Relaxed structures: Zr3SnSi

In Zr3SnSi, every Zr atom was replaced by Sc, Hf or Ta. Each began in the structure of Zr3SnSi, and the atoms and the lattice relaxed within its symmetry.

Zr3SnSi (Cmmm), relaxed in PBEsol (GPAW):
{"group": "Cmmm", "cell": {"a": 10.412, "b": 10.438, "c": 3.698}, "sites": [["Si", "4i", 0, 0.3765, 0], ["Sn", "4g", 0.1324, 0, 0], ["Zr", "4e", 0.25, 0.25, 0], ["Zr", "4h", 0.1577, 0.5, 0.5], ["Zr", "4j", 0, 0.1885, 0.5]]}

Zr3SnSi (Cmmm), relaxed in TM (VASP):
{"group": "Cmmm", "cell": {"a": 10.48, "b": 10.482, "c": 3.71}, "sites": [["Si", "4g", 0.1228, 0.5, 0], ["Sn", "4i", 0, 0.1317, 0], ["Zr", "4e", 0.25, 0.25, 0], ["Zr", "4h", 0.1886, 0, 0.5], ["Zr", "4j", 0, 0.3426, 0.5]]}

Hf3SnSi (Cmmm), relaxed in r2SCAN (VASP):
{"group": "Cmmm", "cell": {"a": 10.378, "b": 10.394, "c": 3.686}, "sites": [["Hf", "4e", 0.25, 0.25, 0], ["Hf", "4h", 0.1551, 0.5, 0.5], ["Hf", "4j", 0, 0.1886, 0.5], ["Si", "4i", 0, 0.375, 0], ["Sn", "4g", 0.1337, 0, 0]]}

Ta3SnSi (Cmmm), relaxed in r2SCAN (VASP):
{"group": "Cmmm", "cell": {"a": 9.879, "b": 10.038, "c": 3.55}, "sites": [["Si", "4i", 0, 0.3753, 0], ["Sn", "4g", 0.1364, 0, 0], ["Ta", "4e", 0.25, 0.25, 0], ["Ta", "4h", 0.1476, 0.5, 0.5], ["Ta", "4j", 0, 0.1944, 0.5]]}

Ta3SnSi (Cmmm), held on the lattice of Zr3SnSi, relaxed in PBEsol (GPAW):
{"group": "Cmmm", "cell": {"a": 10.413, "b": 10.439, "c": 3.698}, "sites": [["Si", "4i", 0, 0.373, 0], ["Sn", "4g", 0.1394, 0, 0], ["Ta", "4e", 0.25, 0.25, 0], ["Ta", "4h", 0.1403, 0.5, 0.5], ["Ta", "4j", 0, 0.1962, 0.5]]}

Ta3SnSi (Cmmm), held on the lattice of Zr3SnSi, relaxed in r2SCAN (VASP):
{"group": "Cmmm", "cell": {"a": 10.514, "b": 10.532, "c": 3.752}, "sites": [["Si", "4i", 0, 0.374, 0], ["Sn", "4g", 0.1396, 0, 0], ["Ta", "4e", 0.25, 0.25, 0], ["Ta", "4h", 0.1381, 0.5, 0.5], ["Ta", "4j", 0, 0.1988, 0.5]]}
